Relaxed crystal structures

Pb2Sb2Te5 (P-3m1), relaxed in HSE06+D3:
{"group": "P-3m1", "cell": {"a": 4.336, "c": 17.26}, "sites": [["Pb", "2d", "1/3", "2/3", 0.1127], ["Sb", "2c", 0, 0, 0.3343], ["Te", "1a", 0, 0, 0], ["Te", "2d", "1/3", "2/3", 0.4272], ["Te", "2d", "1/3", "2/3", 0.775]]}

SnSb2Te4 (R-3m), relaxed in HSE06+D3:
{"group": "R-3m", "cell": {"a": 4.264, "c": 40.561}, "sites": [["Sn", "3a", 0, 0, 0], ["Sb", "6c", 0, 0, 0.4271], ["Te", "6c", 0, 0, 0.1345], ["Te", "6c", 0, 0, 0.2873]]}
